Relaxed structures: P4/nmm BaZrN2(001) on Fm-3m NaBr(100)

1 cell of BaZrN2(001) on 1 of NaBr(100), with [010] along [011]; the film is strained by +0.1% and +0.1% in the plane and +0.1% along its normal. The learned potential PET-MAD placed the film on the substrate, for up to three pairs of terminations. DFT then relaxed up to 6 Å on each side of the interface, with the rest of the substrate held and the rest of the film rigid, and the same atoms of each slab alone.

The interface (6 Ba, 7 Br, 12 N, 7 Na and 6 Zr atoms), relaxed in r2SCAN+rVV10:
38
Lattice="4.165 0 0 0 4.165 0 0 0 57.6" pbc="T T F"
Br 2.084 2.077 7.002
Na 0.003 4.162 7.132
Na 2.091 2.085 9.993
Br 0 4.162 10.03
Na 0 0 12.963
Br 2.083 2.083 12.963
Br 0 0 15.908
Na 2.083 2.083 15.908
Na 0 0 18.853
Br 2.083 2.083 18.853
Na 2.083 2.08 21.763
Br 0 4.163 21.885
Br 2.083 2.079 24.702
Na 0 4.162 25.186
Ba 2.083 2.078 27.839
N 0 4.161 27.983
Zr 0 4.161 29.96
N 0 2.078 30.698
N 2.083 4.161 30.698
Zr 2.082 2.078 31.431
N 2.082 2.078 33.418
Ba 0 4.161 33.604
Ba 2.082 2.078 36.151
N 0 4.161 36.337
Zr 0 4.161 38.329
N 0 2.079 39.065
N 2.082 4.16 39.062
Zr 2.082 2.078 39.798
N 2.082 2.078 41.79
Ba 0 4.161 41.976
Ba 2.082 2.078 44.523
N 0 4.161 44.709
Zr 0 4.161 46.697
N 0.002 2.076 47.417
N 2.082 4.158 47.416
Zr 2.082 2.076 48.149
N 2.082 2.075 50.125
Ba 0.007 4.159 50.466

The strained slab of P4/nmm BaZrN2(001) alone (6 Ba, 12 N and 6 Zr atoms), relaxed in r2SCAN+rVV10:
24
Lattice="4.165 0 0 0 4.165 0 0 0 35.84" pbc="T T F"
Ba 2.092 2.084 6.603
N 4.162 4.164 6.858
Zr 0.001 0 8.831
N 2.083 0 9.564
N 0 2.083 9.564
Zr 2.083 2.083 10.294
N 2.082 2.082 12.282
Ba 0 0 12.467
Ba 2.082 2.082 15.014
N 0 0 15.2
Zr 0 0 17.192
N 0 2.083 17.929
N 2.082 4.164 17.925
Zr 2.082 2.082 18.662
N 2.082 2.082 20.653
Ba 0 0 20.84
Ba 2.082 2.082 23.386
N 0 0 23.572
Zr 0 0 25.56
N 0.002 2.08 26.281
N 2.082 4.162 26.279
Zr 2.082 2.08 27.012
N 2.082 2.079 28.988
Ba 0.007 4.163 29.329
